Relaxed structures: I4/mcm Ta2Si(101) on Fm-3m CaO(100)

4 cells of Ta2Si(101) on 8 of CaO(100), with [1-1-1] along [001]; the film is strained by −1.5% and −4.7% in the plane and +2.1% along its normal. The learned potential PET-MAD placed the film on the substrate, for up to three pairs of terminations. DFT then relaxed up to 6 Å on each side of the interface, with the rest of the substrate held and the rest of the film rigid, and the same atoms of each slab alone.

The interface (64 Ca, 64 O, 24 Si and 48 Ta atoms), relaxed in r2SCAN+rVV10:
200
Lattice="3.3892 3.3892 0 -13.5567 13.5567 0 0 0 43.2" pbc="T T F"
O -0.001 3.386 6.895
O 3.389 3.386 6.895
Ca -1.694 5.081 6.864
Ca 1.696 5.081 6.864
O -3.39 6.775 6.895
O -0.001 6.775 6.895
Ca -5.083 8.47 6.864
Ca -1.694 8.47 6.864
O -6.779 10.165 6.895
O -3.39 10.165 6.895
Ca -8.472 11.859 6.864
Ca -5.083 11.859 6.864
O -10.168 13.554 6.895
O -6.779 13.554 6.895
Ca -11.861 15.248 6.864
Ca -8.472 15.248 6.864
Ca 0.001 -0.001 9.23
O 1.694 1.694 9.24
Ca -3.388 3.388 9.23
Ca 0.001 3.388 9.23
O -1.695 5.084 9.24
O 1.694 5.084 9.24
Ca -6.778 6.777 9.23
Ca -3.389 6.777 9.23
O -5.085 8.473 9.24
O -1.695 8.473 9.24
Ca -10.167 10.167 9.23
Ca -6.778 10.166 9.23
O -8.474 11.862 9.24
O -5.085 11.862 9.24
Ca -10.167 13.556 9.23
O -8.474 15.251 9.24
O 0 0 11.622
Ca -1.695 1.695 11.622
Ca 1.695 1.695 11.622
O -3.389 3.389 11.622
O 0 3.389 11.622
Ca -5.084 5.084 11.622
Ca -1.695 5.084 11.622
O -6.778 6.778 11.622
O -3.389 6.778 11.622
Ca -8.473 8.473 11.622
Ca -5.084 8.473 11.622
O -10.167 10.167 11.622
O -6.778 10.168 11.622
Ca -11.862 11.862 11.622
Ca -8.473 11.862 11.622
O -10.167 13.557 11.622
Ca 0 0 14.019
O -1.695 1.695 14.019
O 1.695 1.695 14.019
Ca -3.389 3.389 14.019
Ca 0 3.389 14.019
O -5.084 5.084 14.019
O -1.695 5.084 14.019
Ca -6.778 6.778 14.019
Ca -3.389 6.778 14.019
O -8.473 8.473 14.019
O -5.084 8.473 14.019
Ca -10.167 10.167 14.019
Ca -6.778 10.168 14.019
O -11.862 11.862 14.019
O -8.473 11.862 14.019
Ca -10.167 13.557 14.019
O 0 0 16.415
Ca -1.695 1.695 16.415
Ca 1.695 1.695 16.415
O -3.389 3.389 16.415
O 0 3.389 16.415
Ca -5.084 5.084 16.415
Ca -1.695 5.084 16.415
O -6.778 6.778 16.415
O -3.389 6.778 16.415
Ca -8.473 8.473 16.415
Ca -5.084 8.473 16.415
O -10.167 10.167 16.415
O -6.778 10.168 16.415
Ca -11.862 11.862 16.415
Ca -8.473 11.862 16.415
O -10.167 13.557 16.415
Ca 0 0 18.812
O -1.695 1.695 18.812
O 1.695 1.695 18.812
Ca -3.389 3.389 18.812
Ca 0 3.389 18.812
O -5.084 5.084 18.812
O -1.695 5.084 18.812
Ca -6.778 6.778 18.812
Ca -3.389 6.778 18.812
O -8.473 8.473 18.812
O -5.084 8.473 18.812
Ca -10.167 10.167 18.812
Ca -6.778 10.168 18.812
O -11.862 11.862 18.812
O -8.473 11.862 18.812
Ca -10.167 13.557 18.812
O -10.14 10.194 21.108
Ca -11.831 11.94 21.144
Ca -8.462 11.897 21.11
O 0.056 0.085 21.179
Ca -1.683 5.028 21.205
O -3.44 6.684 21.207
O 0 6.735 21.203
Ca -5.179 8.36 21.214
Ca -1.736 8.38 21.182
O -3.51 10.097 21.241
O -10.153 13.663 21.152
Ca -11.782 15.325 21.166
Ca -1.662 1.707 21.251
O 0.043 3.395 21.257
O -6.762 10.091 21.275
Ca -5.141 11.862 21.267
O -8.46 11.979 23.262
O -1.837 8.278 23.395
Ca -10.272 10.409 23.429
O -11.772 12.082 23.408
Ca -13.314 13.744 23.527
O -1.642 1.732 23.562
Ca -0.013 6.667 23.589
Ca -3.547 9.764 23.562
Ca -9.969 13.605 23.624
Ca -3.474 6.53 23.679
Ca -6.99 10.275 23.741
Ca 0.165 3.347 23.841
O -1.68 4.941 23.86
O -5.337 7.999 23.854
O -5.406 12.093 23.871
O -11.479 15.468 23.879
Ta -5.916 12.577 25.936
Ta -1.541 4.896 25.952
Ta -5.519 7.651 25.972
Ta -10.98 15.583 25.955
Si -8.762 11.83 26.096
Si 0.379 0.833 26.33
Si -0.361 7.055 26.35
Si -4.438 9.885 26.315
Ta 1.411 5.176 26.46
Ta -11.282 12.626 26.554
Ta -2.734 7.862 26.662
Ta -6.892 10.157 26.926
Ta 0.291 3.027 27.786
Ta -3.835 5.689 27.921
Ta -9.102 13.979 27.875
Si -2.127 3.713 28.244
Ta -8.1 8.178 28.21
Si -6.247 6.389 28.29
Si -7.212 12.239 28.289
Si -11.548 14.635 28.281
Ta 3.208 3.29 28.643
Ta -0.926 5.928 28.646
Ta -9.388 11.013 28.627
Ta -5.033 8.574 28.671
Ta 1.586 5.116 29.932
Ta -11.152 12.7 29.945
Ta -2.605 7.713 29.967
Ta -6.885 10.245 30.023
Si -0.603 3.937 30.256
Si -4.797 6.522 30.297
Si -9.97 14.922 30.276
Si -5.718 12.46 30.361
Ta 1.161 2.101 30.589
Ta -3.031 4.649 30.593
Ta -3.858 10.582 30.647
Ta -8.163 13.126 30.598
Ta 0.014 0.024 31.955
Ta -0.833 5.955 31.955
Ta -5.07 8.497 31.955
Ta -9.306 11.039 31.955
Si 0.94 4.078 32.302
Si -3.297 6.62 32.302
Si -7.533 9.162 32.302
Si -8.381 15.093 32.302
Ta -1.274 2.911 32.651
Ta -2.121 8.842 32.651
Ta -6.357 11.384 32.651
Ta -10.594 13.926 32.651
Ta 1.239 2.077 33.956
Ta -2.998 4.619 33.956
Ta -3.845 10.55 33.956
Ta -8.082 13.092 33.956
Si 2.446 4.292 34.236
Si -1.79 6.834 34.236
Si -6.027 9.376 34.236
Si -10.263 11.918 34.236
Ta -0.035 4.953 34.603
Ta -4.272 7.495 34.603
Ta -8.508 10.037 34.603
Ta -9.355 15.968 34.603
Ta -1.231 2.858 35.851
Ta -2.078 8.789 35.851
Ta -6.314 11.331 35.851
Ta -10.551 13.872 35.851
Ta 1.609 3.235 36.395
Ta -2.627 5.777 36.395
Ta -6.864 8.319 36.395
Ta -7.711 14.25 36.395
Si 0.555 0.95 36.475
Si -0.292 6.881 36.475
Si -4.529 9.423 36.475
Si -8.765 11.965 36.475

The strained slab of I4/mcm Ta2Si(101) alone (24 Si and 48 Ta atoms), relaxed in r2SCAN+rVV10:
72
Lattice="3.3892 3.3892 0 -13.5567 13.5567 0 0 0 24" pbc="T T F"
Si 0.479 1.06 6.8
Si -0.368 6.991 6.8
Si -4.605 9.533 6.8
Si -8.841 12.075 6.8
Ta -1.378 4.674 6.858
Ta -5.614 7.215 6.858
Ta -6.462 13.147 6.858
Ta -10.698 15.689 6.858
Ta 1.432 5.14 7.371
Ta -2.805 7.682 7.371
Ta -7.041 10.224 7.371
Ta -11.278 12.766 7.371
Ta 0.291 3.006 8.652
Ta -3.945 5.548 8.652
Ta -4.793 11.479 8.652
Ta -9.029 14.021 8.652
Si -2.173 3.664 9.04
Si -3.021 9.596 9.04
Si -7.257 12.137 9.04
Si -11.494 14.679 9.04
Ta 3.261 3.35 9.281
Ta -0.975 5.892 9.281
Ta -5.212 8.433 9.281
Ta -9.448 10.975 9.281
Ta 1.547 5.068 10.676
Ta -2.69 7.61 10.676
Ta -6.926 10.152 10.676
Ta -11.163 12.694 10.676
Si -0.668 3.917 10.979
Si -4.904 6.458 10.979
Si -5.751 12.389 10.979
Si -9.988 14.931 10.979
Ta 1.123 2.064 11.306
Ta -3.113 4.606 11.306
Ta -3.96 10.537 11.306
Ta -8.197 13.079 11.306
Ta 3.337 3.365 12.644
Ta -0.899 5.907 12.644
Ta -5.136 8.449 12.644
Ta -9.372 10.991 12.644
Si 0.874 4.03 12.991
Si -3.363 6.572 12.991
Si -7.599 9.114 12.991
Si -8.446 15.045 12.991
Ta -1.339 2.862 13.34
Ta -2.187 8.793 13.34
Ta -6.423 11.335 13.34
Ta -10.66 13.877 13.34
Ta 1.173 2.029 14.645
Ta -3.064 4.571 14.645
Ta -3.911 10.502 14.645
Ta -8.147 13.044 14.645
Si 2.38 4.244 14.925
Si -1.856 6.785 14.925
Si -6.093 9.327 14.925
Si -10.329 11.869 14.925
Ta -0.101 4.905 15.292
Ta -4.337 7.447 15.292
Ta -8.574 9.989 15.292
Ta -9.421 15.92 15.292
Ta -1.296 2.809 16.54
Ta -2.144 8.74 16.54
Ta -6.38 11.282 16.54
Ta -10.616 13.824 16.54
Ta 1.544 3.186 17.084
Ta -2.693 5.728 17.084
Ta -6.929 8.27 17.084
Ta -7.777 14.201 17.084
Si 0.489 0.901 17.165
Si -0.358 6.832 17.165
Si -4.594 9.374 17.165
Si -8.831 11.916 17.165
